Relaxed structures from a DFT study of these cases:
- trimethylaluminium adsorbed on a full inhibitor layer of (dimethylamino)trimethylsilane (bound by SiMe3(NMe2) + H* → SiC3H9* + C2H7N; 2.7 per nm²) on amorphous Al2O3 with 7.2 OH per nm²
- the reaction O-H* + AlMe3 → O-AlMe2* + CH4 (AlMe3 = trimethylaluminium) at a full inhibitor layer of (dimethylamino)trimethylsilane (bound by SiMe3(NMe2) + H* → SiC3H9* + C2H7N; 2.7 per nm²) on amorphous Al2O3 with 7.2 OH per nm²
- the reaction O-[C3H9Si]* + AlMe3 → O-AlMe2* + [C3H9Si]Me (AlMe3 = trimethylaluminium) at a full inhibitor layer of (dimethylamino)trimethylsilane (bound by SiMe3(NMe2) + H* → SiC3H9* + C2H7N; 2.7 per nm²) on amorphous Al2O3 with 7.2 OH per nm²
- the reaction AlMe3 → AlMe2* + Me* (AlMe3 = trimethylaluminium) at a full inhibitor layer of (dimethylamino)trimethylsilane (bound by SiMe3(NMe2) + H* → SiC3H9* + C2H7N; 2.7 per nm²) on amorphous Al2O3 with 7.2 OH per nm²
- trimethylaluminium adsorbed on a full inhibitor layer of (dimethylamino)trimethylsilane (bound by SiMe3(NMe2) + H* → SiC3H9* + C2H7N; 2.7 per nm²), less one molecule per cell, on amorphous Al2O3 with 7.2 OH per nm²
- the reaction O-H* + AlMe3 → O-AlMe2* + CH4 (AlMe3 = trimethylaluminium) at a full inhibitor layer of (dimethylamino)trimethylsilane (bound by SiMe3(NMe2) + H* → SiC3H9* + C2H7N; 2.7 per nm²), less one molecule per cell, on amorphous Al2O3 with 7.2 OH per nm²
- the reaction AlMe3 → AlMe2* + Me* (AlMe3 = trimethylaluminium) at a full inhibitor layer of (dimethylamino)trimethylsilane (bound by SiMe3(NMe2) + H* → SiC3H9* + C2H7N; 2.7 per nm²), less one molecule per cell, on amorphous Al2O3 with 7.2 OH per nm²
- the reaction O-[C3H9Si]* + AlMe3 → O-AlMe2* + [C3H9Si]Me (AlMe3 = trimethylaluminium) at a full inhibitor layer of (dimethylamino)trimethylsilane (bound by SiMe3(NMe2) + H* → SiC3H9* + C2H7N; 2.7 per nm²), less one molecule per cell, on amorphous Al2O3 with 7.2 OH per nm²

They can include metastable forms and reference structures, such as a clean host or a free molecule. Learned potentials proposed many of the starting structures, and made any amorphous part.

A slab (Al37C9H39O61Si2), relaxed in r2SCAN+rVV10 with the first 52 atoms held:
148
Lattice="10.3634 0 0 -0.0736 10.699 0 0 0 30" pbc="T T F"
H 0.559 4.656 6
H 9.607 0.713 6.199
H 5.632 10.403 6.731
O 0.467 5.129 6.829
O 9.748 10.666 6.761
H 9.216 6.821 7.071
O 5.081 10.394 7.52
H 5.85 3.325 7.611
H 1.074 0.032 7.696
O 8.667 6.339 7.703
O 9.895 2.857 7.856
O 7.309 9.059 7.923
O 7.394 1.112 8.008
O 5.21 2.731 8.013
O 2.407 3.369 8.13
Al 9.449 4.684 8.081
Al 1.776 5.05 8.104
O 2.843 6.349 8.106
Al 8.641 10.293 8.097
O 1.708 0.529 8.281
Al 1.059 2.227 8.485
Al 5.694 1.061 8.626
O 7.882 4.029 8.639
O 9.609 8.793 8.656
Al 8.473 2.212 8.85
Al 5.698 9.097 8.78
Al 8.071 7.672 8.858
O 3.776 9.044 9.201
Al 3.864 3.176 9.336
O 0.419 4.942 9.326
O 9.387 0.712 9.424
Al 3.141 7.388 9.432
O 4.031 1.361 9.509
O 6.329 7.542 9.528
Al 2.936 10.63 9.5
O 5.972 10.427 9.972
Al 6.879 4.149 10.114
O 0.801 2.328 10.245
O 5.134 4.168 10.174
Al 10.305 8.272 10.16
O 1.593 7.613 10.329
O 9.011 7.104 10.36
O 7.605 2.534 10.503
O 2.728 4.054 10.619
Al 0.226 0.58 10.739
O 4.096 6.629 10.674
Al 0.954 4.024 10.781
O 1.936 10.629 10.955
O 7.274 5.504 11.122
Al 5.875 6.843 11.183
O 9.971 9.604 11.252
Al 4.009 4.947 11.604
Al 5.875 10.122 11.646
Al 8.891 5.93 11.704
O 10.068 4.56 11.953
Al 8.003 1.814 12.094
Al 1.994 7.275 12.08
O 9.727 1.311 12.204
O 6.373 8.457 12.195
O 4.383 10.526 12.545
O 6.874 0.546 12.589
O 2.474 5.645 12.556
O 5.233 5.968 12.613
O 0.288 7.443 12.665
Al 2.541 10.398 12.684
O 4.491 3.596 12.816
Al 10.107 9.142 12.897
O 2.749 8.532 13.076
O 7.593 3.113 13.173
O 2.309 1.431 13.31
O 8.634 5.945 13.51
O 0.889 10.245 13.529
Al 0.374 1.238 13.717
Al 3.511 2.542 13.806
Al 6.012 3.336 13.82
Al 9.712 4.371 13.828
Al 7.09 8.529 13.873
O 8.839 8.626 13.965
Al 5.372 0.215 14.071
O 0.234 2.911 14.34
Al 2.266 5.376 14.287
Al 5.153 6.151 14.316
O 5.056 1.894 14.509
O 0.573 5.554 14.54
Al 9.958 7.065 14.454
H 1.614 3.335 14.836
O 2.582 3.704 14.804
O 3.498 6.546 14.847
O 6.509 7.154 14.769
O 6.652 10 14.817
O 6.038 4.726 14.931
Al 2.864 8.317 14.935
O 9.446 0.87 14.961
O 3.909 9.898 15.007
Al 7.649 5.643 15.112
O 0.993 8.094 15.2
O 8.651 4.173 15.333
Al 8.066 10.678 15.724
Al 9.269 2.549 15.786
O 8.872 6.762 15.936
H 0.688 8.675 15.911
H 3.991 10.115 15.956
O 7.663 1.626 16.342
H 8.582 7.581 16.38
O 3.03 8.257 16.779
O 8.576 9.501 16.875
H 7.045 1.865 17.036
H 0.798 5.698 17.062
H 2.495 7.522 17.107
H 5.571 0.08 17.208
O 10.251 2.679 17.189
H 6.567 7.795 17.329
H 2.254 4.723 17.4
H 5.416 6.454 17.472
H 3.897 0.532 17.602
H 0.691 0.612 17.636
H 1.313 9.673 17.563
C 1.323 5.114 17.824
C 5.762 7.386 17.943
C 4.662 10.582 17.892
C 0.654 10.337 18.129
Al 4.239 8.639 18.194
H 8.455 4.977 18.338
Si 0.224 3.701 18.412
Si 9.303 9.645 18.361
H 9.948 7.252 18.502
H 1.584 5.769 18.662
H 5.058 0.276 18.864
H 6.194 7.091 18.905
H 8.379 1.11 19.051
C 8.99 4.396 19.095
C 9.396 7.955 19.129
H 1.144 10.475 19.097
H 8.403 7.534 19.296
C 8.376 0.09 19.443
H 2.053 2.333 19.386
H 8.333 3.591 19.433
H 7.267 10.451 19.525
H 2.077 8.236 19.618
C 1.134 2.79 19.761
C 3.156 8.233 19.801
H 9.162 5.058 19.947
H 9.909 8.005 20.093
H 0.52 1.994 20.189
H 3.404 7.249 20.213
H 8.793 0.129 20.453
H 1.407 3.471 20.571
H 3.326 8.954 20.608

A slab (Al36C6H30O61Si2), relaxed in r2SCAN+rVV10 with the first 52 atoms held:
135
Lattice="10.3634 0 0 -0.0736 10.699 0 0 0 27.5" pbc="T T F"
H 0.559 4.656 6
H 9.607 0.713 6.199
H 5.632 10.403 6.731
O 0.467 5.129 6.829
O 9.748 10.666 6.761
H 9.216 6.821 7.071
O 5.081 10.394 7.52
H 5.85 3.325 7.611
H 1.074 0.032 7.696
O 8.667 6.339 7.703
O 9.895 2.857 7.856
O 7.309 9.059 7.923
O 7.394 1.112 8.008
O 5.21 2.731 8.013
O 2.407 3.369 8.13
Al 9.449 4.684 8.081
Al 1.776 5.05 8.104
O 2.843 6.349 8.106
Al 8.641 10.293 8.097
O 1.708 0.529 8.281
Al 1.059 2.227 8.485
Al 5.694 1.061 8.626
O 7.882 4.029 8.639
O 9.609 8.793 8.656
Al 8.473 2.212 8.85
Al 5.698 9.097 8.78
Al 8.071 7.672 8.858
O 3.776 9.044 9.201
Al 3.864 3.176 9.336
O 0.419 4.942 9.326
O 9.387 0.712 9.424
Al 3.141 7.388 9.432
O 4.031 1.361 9.509
O 6.329 7.542 9.528
Al 2.936 10.63 9.5
O 5.972 10.427 9.972
Al 6.879 4.149 10.114
O 0.801 2.328 10.245
O 5.134 4.168 10.174
Al 10.305 8.272 10.16
O 1.593 7.613 10.329
O 9.011 7.104 10.36
O 7.605 2.534 10.503
O 2.728 4.054 10.619
Al 0.226 0.58 10.739
O 4.096 6.629 10.674
Al 0.954 4.024 10.781
O 1.936 10.629 10.955
O 7.274 5.504 11.122
Al 5.875 6.843 11.183
O 9.971 9.604 11.252
Al 4.009 4.947 11.604
Al 5.879 10.122 11.641
Al 8.893 5.927 11.702
O 10.065 4.55 11.953
Al 8.007 1.817 12.091
Al 1.993 7.276 12.081
O 9.727 1.311 12.204
O 6.368 8.455 12.198
O 4.38 10.545 12.5
O 6.87 0.559 12.579
O 2.479 5.65 12.568
O 5.236 5.975 12.621
O 0.28 7.434 12.668
Al 2.546 10.395 12.687
O 4.496 3.598 12.802
Al 10.097 9.138 12.902
O 2.746 8.53 13.072
O 7.609 3.122 13.176
O 2.299 1.437 13.298
O 8.623 5.927 13.508
O 0.889 10.236 13.527
Al 0.374 1.221 13.717
Al 3.507 2.546 13.788
Al 6.013 3.342 13.806
Al 9.698 4.341 13.824
Al 7.072 8.522 13.878
Al 5.357 0.234 14.039
O 8.823 8.612 13.963
Al 2.259 5.394 14.302
Al 5.143 6.158 14.324
O 0.22 2.885 14.361
Al 9.957 7.044 14.448
O 5.059 1.914 14.497
O 0.556 5.521 14.534
H 1.621 3.335 14.832
O 2.581 3.709 14.791
O 6.502 7.154 14.805
O 6.623 10.005 14.791
O 6.036 4.726 14.928
O 3.498 6.553 14.88
Al 2.851 8.343 14.946
O 3.887 9.999 14.908
O 9.427 0.836 14.952
Al 7.652 5.624 15.091
O 0.988 8.042 15.188
O 8.65 4.154 15.354
Al 8.035 10.663 15.703
Al 9.27 2.514 15.783
O 8.86 6.751 15.94
H 3.904 10.078 15.879
H 0.818 8.371 16.081
O 7.645 1.611 16.332
H 8.536 7.604 16.291
O 3.059 8.602 16.691
O 8.402 9.441 16.86
H 0.984 5.505 17.027
H 7.09 1.866 17.069
O 10.225 2.563 17.216
H 2.919 7.88 17.305
H 2.394 4.483 17.383
C 1.476 4.907 17.799
H 8.678 5.006 18.303
H 0.086 7.639 18.264
Si 0.307 3.571 18.409
H 0.712 9.297 18.398
Si 8.593 9.251 18.483
H 1.756 5.574 18.621
H 7.458 7.044 18.586
H 6.313 8.364 18.841
C -0.045 8.6 18.772
H 9.032 0.964 18.89
C 9.154 4.427 19.1
C 7.323 8.015 19.069
C 8.409 0.189 19.344
H 7.363 0.506 19.284
H 2.02 2.04 19.329
H 8.424 3.709 19.485
C 1.173 2.593 19.746
H 0.158 8.432 19.833
H 9.397 5.12 19.91
H 7.386 7.85 20.147
H 0.506 1.868 20.215
H 8.666 0.125 20.404
H 1.557 3.248 20.532

A slab (Al37C9H39O61Si2), relaxed in r2SCAN+rVV10 with the first 52 atoms held:
148
Lattice="10.3634 0 0 -0.0736 10.699 0 0 0 30" pbc="T T F"
H 0.559 4.656 6
H 9.607 0.713 6.199
H 5.632 10.403 6.731
O 0.467 5.129 6.829
O 9.748 10.666 6.761
H 9.216 6.821 7.071
O 5.081 10.394 7.52
H 5.85 3.325 7.611
H 1.074 0.032 7.696
O 8.667 6.339 7.703
O 9.895 2.857 7.856
O 7.309 9.059 7.923
O 7.394 1.112 8.008
O 5.21 2.731 8.013
O 2.407 3.369 8.13
Al 9.449 4.684 8.081
Al 1.776 5.05 8.104
O 2.843 6.349 8.106
Al 8.641 10.293 8.097
O 1.708 0.529 8.281
Al 1.059 2.227 8.485
Al 5.694 1.061 8.626
O 7.882 4.029 8.639
O 9.609 8.793 8.656
Al 8.473 2.212 8.85
Al 5.698 9.097 8.78
Al 8.071 7.672 8.858
O 3.776 9.044 9.201
Al 3.864 3.176 9.336
O 0.419 4.942 9.326
O 9.387 0.712 9.424
Al 3.141 7.388 9.432
O 4.031 1.361 9.509
O 6.329 7.542 9.528
Al 2.936 10.63 9.5
O 5.972 10.427 9.972
Al 6.879 4.149 10.114
O 0.801 2.328 10.245
O 5.134 4.168 10.174
Al 10.305 8.272 10.16
O 1.593 7.613 10.329
O 9.011 7.104 10.36
O 7.605 2.534 10.503
O 2.728 4.054 10.619
Al 0.226 0.58 10.739
O 4.096 6.629 10.674
Al 0.954 4.024 10.781
O 1.936 10.629 10.955
O 7.274 5.504 11.122
Al 5.875 6.843 11.183
O 9.971 9.604 11.252
Al 4.009 4.947 11.604
Al 8.89 5.924 11.696
Al 5.924 10.138 11.666
O 10.07 4.552 11.962
Al 8.058 1.795 12.069
Al 1.98 7.27 12.073
O 9.797 1.351 12.21
O 6.34 8.424 12.189
O 7.133 0.405 12.481
O 2.47 5.647 12.566
O 5.225 5.958 12.612
O 4.418 10.542 12.581
O 0.274 7.451 12.677
Al 2.539 10.389 12.689
O 4.495 3.576 12.811
Al 10.069 9.155 12.9
O 2.746 8.521 13.058
O 7.588 3.06 13.178
O 2.298 1.421 13.315
O 8.625 5.937 13.498
O 0.878 10.226 13.546
Al 0.382 1.226 13.742
Al 3.495 2.542 13.794
Al 6.007 3.286 13.819
Al 9.714 4.35 13.832
Al 7.049 8.538 13.849
O 8.805 8.626 13.975
Al 5.132 0.119 14.245
Al 2.256 5.38 14.295
Al 5.139 6.142 14.308
O 0.239 2.896 14.407
Al 9.941 7.056 14.44
O 5.014 1.866 14.531
O 0.558 5.544 14.538
H 1.588 3.33 14.82
O 2.57 3.705 14.793
O 6.487 7.156 14.786
O 6.547 9.999 14.784
O 6.031 4.711 14.905
O 3.488 6.554 14.874
Al 2.829 8.31 14.907
O 9.409 0.861 14.966
Al 7.635 5.628 15.064
O 3.727 9.939 15.07
O 0.985 8.057 15.219
O 8.635 4.168 15.32
Al 7.98 10.689 15.664
Al 9.219 2.538 15.804
O 8.841 6.757 15.929
H 0.701 8.576 15.982
O 7.588 1.631 16.293
H 8.504 7.609 16.266
H 1.013 0.183 16.439
H 2.023 1.582 16.718
O 3.073 8.416 16.787
O 8.381 9.472 16.828
Al 3.414 10.206 16.865
C 1.854 0.547 17.042
H 6.992 1.847 17.013
H 0.911 5.635 16.989
H 4.703 3.511 17.182
O 10.041 2.712 17.306
H 2.268 4.528 17.302
H 2.639 7.812 17.394
H 5.915 10.32 17.583
C 1.399 5.018 17.748
H 5.149 1.173 17.826
H 4.916 5.167 17.781
C 5.049 0.083 17.892
H 6.246 4.004 17.924
C 5.163 4.121 17.958
H 1.467 0.642 18.06
H -0.019 7.507 18.128
H 8.577 5.22 18.337
H 0.711 9.123 18.329
Si 0.188 3.753 18.436
Si 8.601 9.239 18.443
H 7.301 7.124 18.475
H 1.756 5.666 18.556
C 10.284 8.451 18.675
H 9.236 0.903 18.867
H 4.794 3.823 18.938
H 6.295 8.484 18.98
H 4.851 10.559 18.957
C 9.087 4.682 19.141
C 7.294 8.051 19.054
C 8.593 0.164 19.351
H 7.574 0.56 19.368
H 2.016 2.421 19.476
H 8.369 4.004 19.608
H 0.115 8.23 19.729
C 1.076 2.859 19.821
H 9.386 5.42 19.891
H 7.464 7.776 20.098
H 0.471 2.057 20.249
H 8.92 0.052 20.388
H 1.316 3.559 20.627

A slab (Al37C8H35O61Si2), relaxed in r2SCAN+rVV10 with the first 52 atoms held:
143
Lattice="10.3634 0 0 -0.0736 10.699 0 0 0 30" pbc="T T F"
H 0.559 4.656 6
H 9.607 0.713 6.199
H 5.632 10.403 6.731
O 0.467 5.129 6.829
O 9.748 10.666 6.761
H 9.216 6.821 7.071
O 5.081 10.394 7.52
H 5.85 3.325 7.611
H 1.074 0.032 7.696
O 8.667 6.339 7.703
O 9.895 2.857 7.856
O 7.309 9.059 7.923
O 7.394 1.112 8.008
O 5.21 2.731 8.013
O 2.407 3.369 8.13
Al 9.449 4.684 8.081
Al 1.776 5.05 8.104
O 2.843 6.349 8.106
Al 8.641 10.293 8.097
O 1.708 0.529 8.281
Al 1.059 2.227 8.485
Al 5.694 1.061 8.626
O 7.882 4.029 8.639
O 9.609 8.793 8.656
Al 8.473 2.212 8.85
Al 5.698 9.097 8.78
Al 8.071 7.672 8.858
O 3.776 9.044 9.201
Al 3.864 3.176 9.336
O 0.419 4.942 9.326
O 9.387 0.712 9.424
Al 3.141 7.388 9.432
O 4.031 1.361 9.509
O 6.329 7.542 9.528
Al 2.936 10.63 9.5
O 5.972 10.427 9.972
Al 6.879 4.149 10.114
O 0.801 2.328 10.245
O 5.134 4.168 10.174
Al 10.305 8.272 10.16
O 1.593 7.613 10.329
O 9.011 7.104 10.36
O 7.605 2.534 10.503
O 2.728 4.054 10.619
Al 0.226 0.58 10.739
O 4.096 6.629 10.674
Al 0.954 4.024 10.781
O 1.936 10.629 10.955
O 7.274 5.504 11.122
Al 5.875 6.843 11.183
O 9.971 9.604 11.252
Al 4.009 4.947 11.604
Al 8.89 5.924 11.696
Al 5.922 10.14 11.665
O 10.07 4.552 11.961
Al 8.055 1.799 12.071
Al 1.981 7.27 12.072
O 9.793 1.35 12.209
O 6.343 8.427 12.188
O 7.114 0.42 12.489
O 2.471 5.647 12.566
O 5.227 5.96 12.614
O 4.415 10.541 12.575
O 0.276 7.451 12.678
Al 2.54 10.39 12.689
O 4.495 3.58 12.814
Al 10.072 9.156 12.9
O 2.748 8.52 13.056
O 7.59 3.069 13.178
O 2.298 1.424 13.311
O 8.625 5.938 13.498
O 0.881 10.227 13.544
Al 0.383 1.226 13.739
Al 3.496 2.542 13.795
Al 6.007 3.288 13.824
Al 9.711 4.348 13.83
Al 7.05 8.534 13.849
O 8.806 8.627 13.975
Al 5.14 0.121 14.236
Al 2.255 5.381 14.294
Al 5.138 6.141 14.311
O 0.235 2.895 14.404
Al 9.943 7.056 14.44
O 5.016 1.866 14.526
O 0.558 5.543 14.539
H 1.593 3.332 14.824
O 2.57 3.707 14.793
O 6.488 7.153 14.785
O 6.549 9.994 14.783
O 6.026 4.71 14.919
O 3.487 6.555 14.874
Al 2.832 8.313 14.904
O 9.41 0.857 14.959
Al 7.637 5.628 15.065
O 3.728 9.945 15.061
O 0.988 8.057 15.218
O 8.635 4.168 15.321
Al 7.984 10.683 15.66
Al 9.22 2.534 15.799
O 8.842 6.758 15.928
H 0.708 8.568 15.989
O 7.591 1.626 16.29
H 8.506 7.61 16.267
H 1.003 0.178 16.461
H 2.014 1.582 16.701
O 3.082 8.426 16.783
O 8.381 9.468 16.828
Al 3.417 10.218 16.855
C 1.854 0.551 17.042
H 7.022 1.824 17.036
H 0.952 5.601 16.983
O 10.041 2.701 17.302
H 2.282 4.491 17.386
H 2.666 7.818 17.396
H 5.92 10.368 17.579
H 5.133 1.219 17.758
C 1.396 4.998 17.779
C 5.048 0.13 17.869
H 1.486 0.661 18.066
H -0.012 7.517 18.108
H 8.55 5.231 18.195
H 0.718 9.129 18.337
Si 0.139 3.761 18.435
Si 8.609 9.247 18.443
H 7.307 7.133 18.54
H 1.719 5.663 18.587
C 10.29 8.452 18.67
H 9.246 0.918 18.843
H 4.849 10.646 18.942
C 9.007 4.709 19.04
H 6.298 8.515 18.976
C 7.295 8.082 19.079
C 8.613 0.178 19.341
H 7.593 0.572 19.374
H 8.26 4.037 19.471
H 1.876 2.397 19.585
H 0.117 8.215 19.72
H 9.256 5.459 19.795
C 0.947 2.891 19.882
H 7.452 7.852 20.136
H 0.295 2.138 20.328
H 8.957 0.072 20.373
H 1.196 3.616 20.662

A slab (Al36C6H30O61Si2), relaxed in r2SCAN+rVV10 with the first 52 atoms held:
135
Lattice="10.3634 0 0 -0.0736 10.699 0 0 0 27.5" pbc="T T F"
H 0.559 4.656 6
H 9.607 0.713 6.199
H 5.632 10.403 6.731
O 0.467 5.129 6.829
O 9.748 10.666 6.761
H 9.216 6.821 7.071
O 5.081 10.394 7.52
H 5.85 3.325 7.611
H 1.074 0.032 7.696
O 8.667 6.339 7.703
O 9.895 2.857 7.856
O 7.309 9.059 7.923
O 7.394 1.112 8.008
O 5.21 2.731 8.013
O 2.407 3.369 8.13
Al 9.449 4.684 8.081
Al 1.776 5.05 8.104
O 2.843 6.349 8.106
Al 8.641 10.293 8.097
O 1.708 0.529 8.281
Al 1.059 2.227 8.485
Al 5.694 1.061 8.626
O 7.882 4.029 8.639
O 9.609 8.793 8.656
Al 8.473 2.212 8.85
Al 5.698 9.097 8.78
Al 8.071 7.672 8.858
O 3.776 9.044 9.201
Al 3.864 3.176 9.336
O 0.419 4.942 9.326
O 9.387 0.712 9.424
Al 3.141 7.388 9.432
O 4.031 1.361 9.509
O 6.329 7.542 9.528
Al 2.936 10.63 9.5
O 5.972 10.427 9.972
Al 6.879 4.149 10.114
O 0.801 2.328 10.245
O 5.134 4.168 10.174
Al 10.305 8.272 10.16
O 1.593 7.613 10.329
O 9.011 7.104 10.36
O 7.605 2.534 10.503
O 2.728 4.054 10.619
Al 0.226 0.58 10.739
O 4.096 6.629 10.674
Al 0.954 4.024 10.781
O 1.936 10.629 10.955
O 7.274 5.504 11.122
Al 5.875 6.843 11.183
O 9.971 9.604 11.252
Al 4.009 4.947 11.604
Al 5.879 10.122 11.641
Al 8.893 5.927 11.702
O 10.065 4.551 11.953
Al 8.006 1.817 12.091
Al 1.993 7.277 12.081
O 9.727 1.311 12.204
O 6.369 8.454 12.198
O 4.38 10.543 12.501
O 6.871 0.558 12.58
O 2.479 5.651 12.568
O 5.236 5.975 12.621
O 0.282 7.435 12.669
Al 2.547 10.395 12.688
O 4.495 3.599 12.803
Al 10.097 9.138 12.902
O 2.747 8.529 13.073
O 7.608 3.121 13.176
O 2.299 1.438 13.299
O 8.624 5.928 13.508
O 0.89 10.235 13.527
Al 0.375 1.221 13.717
Al 3.507 2.547 13.788
Al 6.013 3.342 13.806
Al 9.699 4.342 13.825
Al 7.072 8.522 13.878
Al 5.356 0.235 14.04
O 8.823 8.613 13.963
Al 2.26 5.395 14.303
Al 5.143 6.158 14.324
O 0.22 2.885 14.36
Al 9.958 7.045 14.448
O 5.059 1.914 14.497
O 0.557 5.521 14.536
H 1.621 3.336 14.831
O 2.582 3.71 14.792
O 6.503 7.153 14.805
O 6.621 10.003 14.791
O 6.037 4.726 14.929
O 3.499 6.553 14.881
Al 2.851 8.344 14.946
O 3.881 10.006 14.909
O 9.428 0.835 14.95
Al 7.653 5.624 15.09
O 0.989 8.043 15.189
O 8.651 4.155 15.354
Al 8.036 10.66 15.701
Al 9.268 2.514 15.78
O 8.861 6.751 15.941
H 3.889 10.09 15.878
H 0.823 8.364 16.086
O 7.644 1.609 16.328
H 8.538 7.605 16.29
O 3.059 8.603 16.692
O 8.405 9.44 16.859
H 7.085 1.866 17.062
H 0.961 5.511 17.054
O 10.223 2.557 17.212
H 2.927 7.88 17.305
H 2.38 4.488 17.369
C 1.468 4.902 17.808
H 0.075 7.64 18.302
Si 0.317 3.548 18.414
H 8.664 4.951 18.359
H 0.698 9.298 18.435
Si 8.576 9.249 18.484
H 1.761 5.555 18.636
H 7.47 7.029 18.578
H 6.298 8.334 18.788
C 10.299 8.605 18.801
H 8.996 0.962 18.899
C 7.306 8.002 19.048
C 9.17 4.381 19.144
C 8.371 0.184 19.343
H 7.324 0.495 19.264
H 2.069 2.029 19.271
H 8.461 3.653 19.548
C 1.214 2.547 19.713
H 9.424 5.079 19.946
H 0.12 8.443 19.866
H 7.341 7.847 20.129
H 0.565 1.791 20.159
H 8.608 0.121 20.407
H 1.589 3.183 20.52

A slab (Al37C9H39O61Si2), relaxed in r2SCAN+rVV10 with the first 52 atoms held:
148
Lattice="10.3634 0 0 -0.0736 10.699 0 0 0 30" pbc="T T F"
H 0.559 4.656 6
H 9.607 0.713 6.199
H 5.632 10.403 6.731
O 0.467 5.129 6.829
O 9.748 10.666 6.761
H 9.216 6.821 7.071
O 5.081 10.394 7.52
H 5.85 3.325 7.611
H 1.074 0.032 7.696
O 8.667 6.339 7.703
O 9.895 2.857 7.856
O 7.309 9.059 7.923
O 7.394 1.112 8.008
O 5.21 2.731 8.013
O 2.407 3.369 8.13
Al 9.449 4.684 8.081
Al 1.776 5.05 8.104
O 2.843 6.349 8.106
Al 8.641 10.293 8.097
O 1.708 0.529 8.281
Al 1.059 2.227 8.485
Al 5.694 1.061 8.626
O 7.882 4.029 8.639
O 9.609 8.793 8.656
Al 8.473 2.212 8.85
Al 5.698 9.097 8.78
Al 8.071 7.672 8.858
O 3.776 9.044 9.201
Al 3.864 3.176 9.336
O 0.419 4.942 9.326
O 9.387 0.712 9.424
Al 3.141 7.388 9.432
O 4.031 1.361 9.509
O 6.329 7.542 9.528
Al 2.936 10.63 9.5
O 5.972 10.427 9.972
Al 6.879 4.149 10.114
O 0.801 2.328 10.245
O 5.134 4.168 10.174
Al 10.305 8.272 10.16
O 1.593 7.613 10.329
O 9.011 7.104 10.36
O 7.605 2.534 10.503
O 2.728 4.054 10.619
Al 0.226 0.58 10.739
O 4.096 6.629 10.674
Al 0.954 4.024 10.781
O 1.936 10.629 10.955
O 7.274 5.504 11.122
Al 5.875 6.843 11.183
O 9.971 9.604 11.252
Al 4.009 4.947 11.604
Al 5.877 10.12 11.632
Al 8.89 5.935 11.676
O 10.009 4.521 11.919
Al 8.009 1.818 12.083
Al 2.025 7.157 12.113
O 9.732 1.303 12.234
O 6.385 8.472 12.21
O 4.39 10.579 12.48
O 6.864 0.567 12.58
O 2.517 5.577 12.591
O 5.293 5.937 12.596
O 0.274 7.391 12.657
Al 2.576 10.373 12.653
O 4.473 3.584 12.857
Al 10.133 9.09 12.882
O 2.761 8.52 13.023
O 7.623 3.105 13.198
O 2.301 1.449 13.322
O 8.616 5.936 13.49
O 0.915 10.2 13.505
Al 0.434 1.16 13.696
Al 9.659 4.389 13.742
Al 6.004 3.349 13.798
Al 3.478 2.583 13.897
Al 7.106 8.547 13.882
Al 5.415 0.262 14.005
O 8.863 8.637 13.991
O 0.253 2.903 14.272
Al 5.15 6.144 14.281
Al 10.015 7.01 14.429
O 5.083 1.915 14.546
H 1.156 3.261 14.536
O 0.545 5.454 14.507
O 6.523 7.158 14.77
O 6.711 10.063 14.801
O 6.065 4.729 14.931
O 3.569 6.58 14.868
Al 2.936 8.321 14.87
O 4.05 9.904 14.85
O 9.53 0.897 15.03
O 2.565 3.564 15.143
Al 7.654 5.651 15.065
O 1.055 8.007 15.136
Al 2.194 5.409 15.15
O 8.666 4.144 15.319
H 1.809 0.222 15.596
Al 8.121 10.658 15.727
Al 9.291 2.566 15.793
H 4.083 9.927 15.824
O 8.901 6.73 15.925
H 0.935 8.341 16.035
H 8.603 7.585 16.282
C 1.979 0.749 16.531
O 7.837 1.615 16.499
O 3.114 8.601 16.637
Al 2.057 2.691 16.763
H 2.908 0.34 16.937
O 8.37 9.452 16.944
H 7.065 1.945 16.962
O 0.163 2.941 17.12
C 1.95 5.712 17.102
H 1.2 0.388 17.213
H 1.324 6.598 17.248
H 3.078 7.828 17.2
H 5.652 7.855 17.231
H 2.889 5.873 17.644
H 4.344 2.729 17.665
H 1.425 4.939 17.657
H 7.982 4.245 17.768
H 6.87 6.672 17.757
C 6.372 7.611 18.015
C 3.399 2.999 18.161
H 5.863 0.019 18.283
Si 7.582 9.003 18.323
H 3.535 3.992 18.586
H 9.611 0.588 18.706
Si 9.956 3.041 18.726
C 8.21 3.73 18.703
H 7.443 2.974 18.88
H 5.807 7.426 18.935
H 3.283 2.284 18.983
C 6.58 10.441 18.988
H 9.415 7.566 19.091
H 7.262 0.624 19.192
C 10.031 1.311 19.407
H 8.116 4.472 19.5
C 8.861 8.398 19.538
H 0.702 1.017 19.6
H 0.47 5.21 19.6
C 0.587 4.153 19.836
H 9.585 9.166 19.812
H 1.65 3.922 19.868
H 6.082 10.159 19.919
H 9.481 1.231 20.348
H 8.395 8.028 20.455
H 0.181 3.991 20.842
